Relaxed surfaces of V9Te8 (P1)

Miller indices refer to the conventional cell with roughly a = 7.2 Å, b = 7.3 Å, c = 7.7 Å, alpha = 75.0°, beta = 74.3°, gamma = 89.0°. A slab's termination, or an adsorbate's site, needn't be the most stable one. Unless it was free, the lattice is the bulk crystal's, which may come from another functional.

A (010) slab (32 Te and 36 V atoms), relaxed in r2SCAN with the first 22 atoms held:
68
Lattice="7.9583 0 0 4.0182 13.848 0 0 0 26.5483" pbc="T T F"
Te 2.24 6.217 11.081
Te 6.201 6.271 11.1
Te 8.229 13.141 11.081
Te 4.231 13.195 11.1
V 2.221 1.166 11.695
V 8.209 8.09 11.695
V 6.18 1.147 11.752
V 4.21 8.071 11.752
Te 4.216 3.119 12.15
Te 10.204 10.043 12.15
Te 8.17 3.051 12.158
Te 6.2 9.975 12.158
Te 2.245 0.298 14.391
Te 6.233 0.274 14.408
Te 4.263 7.198 14.408
Te 8.233 7.222 14.391
V 4.248 2.206 14.853
V 10.236 9.13 14.853
Te 6.292 3.979 15.404
Te 2.244 4.053 15.434
Te 4.322 10.903 15.404
Te 8.233 10.977 15.434
Te 0.22 0.489 7.282
Te 4.188 0.461 7.292
Te 2.218 7.385 7.292
Te 6.208 7.413 7.282
V 2.207 2.286 7.854
V 8.195 9.21 7.854
Te 4.252 4.079 8.257
Te 8.187 4.159 8.298
Te 10.24 11.003 8.257
Te 6.217 11.083 8.298
V 4.217 6.765 9.087
V 10.205 13.689 9.087
V 2.209 0.116 9.199
V 8.198 7.04 9.199
V 4.402 1.728 9.718
V 7.988 1.76 9.696
V 6.018 8.684 9.696
V 10.39 8.652 9.718
V 2.207 3.383 10.142
V 8.195 10.307 10.142
V 6.223 3.645 10.199
V 4.253 10.569 10.199
V 6.255 6.613 16.224
V 4.285 13.537 16.224
V 2.271 6.857 16.298
V 8.26 13.781 16.298
V 6.415 1.638 16.802
V 2.079 1.665 16.788
V 4.445 8.562 16.802
V 8.067 8.589 16.788
V 4.257 3.313 17.271
V 8.238 3.582 17.349
V 10.245 10.237 17.271
V 6.268 10.506 17.349
Te 4.265 6.108 18.249
Te 10.254 13.032 18.249
Te 8.243 6.179 18.289
Te 6.273 13.103 18.289
V 4.269 1.097 18.667
V 8.207 1.089 18.682
V 6.237 8.013 18.682
V 10.257 8.021 18.667
Te 2.26 2.912 19.316
Te 6.243 2.924 19.323
Te 4.273 9.848 19.323
Te 8.248 9.836 19.316

A (1-10) slab (48 Te and 54 V atoms), relaxed in r2SCAN with the first 48 atoms held:
102
Lattice="7.9583 0 0 0.1203 19.693 0 0 0 29.9871" pbc="T T F"
V 2.221 7.749 11.778
V 6.18 7.777 11.832
V 2.281 17.595 11.778
V 6.24 17.623 11.832
Te 6.232 2.527 12.313
Te 2.184 2.599 12.28
Te 2.244 12.446 12.28
Te 6.292 12.373 12.313
Te 4.21 6.01 12.707
Te 0.213 6.061 12.68
Te 0.273 15.908 12.68
Te 4.27 15.857 12.707
V 4.188 0.903 13.212
V 4.248 10.75 13.212
V 0.233 3.598 13.974
V 0.294 13.445 13.974
V 4.179 3.39 14.097
V 4.239 13.237 14.097
Te 2.245 9.095 14.27
Te 6.233 9.091 14.299
Te 2.305 18.942 14.27
Te 6.293 18.938 14.299
V 2.035 1.919 14.945
V 2.095 11.766 14.945
V 6.34 1.916 14.988
V 6.4 11.762 14.988
Te 2.182 4.597 15.738
Te 6.186 4.639 15.683
Te 2.242 14.444 15.738
Te 6.246 14.486 15.683
V 4.182 0.4 15.829
V 4.242 10.246 15.829
V 0.199 0.182 15.952
V 0.259 10.028 15.952
V 0.192 2.987 16.832
V 4.191 2.959 16.778
V 0.252 12.834 16.832
V 4.251 12.806 16.778
Te 0.304 7.584 17.313
Te 4.214 7.656 17.28
Te 0.364 17.43 17.313
Te 4.275 17.503 17.28
Te 6.18 1.221 17.707
Te 2.183 1.272 17.68
Te 2.243 11.118 17.68
Te 6.241 11.067 17.707
V 6.218 5.96 18.212
V 6.278 15.807 18.212
Te 0.27 7.405 7.326
Te 0.33 17.251 7.326
Te 4.162 7.43 7.354
Te 4.222 17.277 7.354
V 2.218 5.711 8.328
V 2.278 15.558 8.328
V 6.216 8.266 8.987
V 6.277 18.112 8.987
Te 0.224 4.052 9.223
Te 4.207 4.055 9.234
V 2.199 8.016 9.174
Te 0.284 13.898 9.223
Te 4.267 13.901 9.234
V 2.259 17.862 9.174
V 4.406 6.677 10.008
V 7.98 6.669 9.977
V 4.466 16.523 10.008
V 8.04 16.516 9.977
Te 4.207 9.435 10.619
Te 4.267 19.281 10.619
Te 0.216 9.376 10.669
Te 0.276 19.222 10.669
V 2.218 5.212 10.782
V 2.278 15.059 10.782
V 6.187 4.931 10.93
V 6.247 14.777 10.93
V 2.251 8.703 18.972
V 2.311 18.55 18.972
V 6.226 8.446 19.119
V 6.286 18.293 19.119
Te 4.252 4.234 19.328
Te 4.312 14.081 19.328
Te 0.207 4.225 19.36
Te 0.267 14.072 19.36
V 0.422 6.971 19.971
V 4.06 6.972 19.951
V 0.482 16.817 19.971
V 4.12 16.819 19.951
V 6.21 5.566 20.742
V 6.271 15.413 20.742
Te 0.259 9.653 20.826
Te 4.224 9.653 20.819
Te 0.319 19.5 20.826
Te 4.284 19.5 20.819
V 2.239 5.261 20.863
V 2.299 15.107 20.863
V 2.242 7.909 21.719
V 6.218 7.927 21.697
V 2.302 17.755 21.719
V 6.278 17.774 21.697
Te 0.237 6.187 22.679
Te 4.239 6.184 22.675
Te 0.297 16.033 22.679
Te 4.299 16.03 22.675
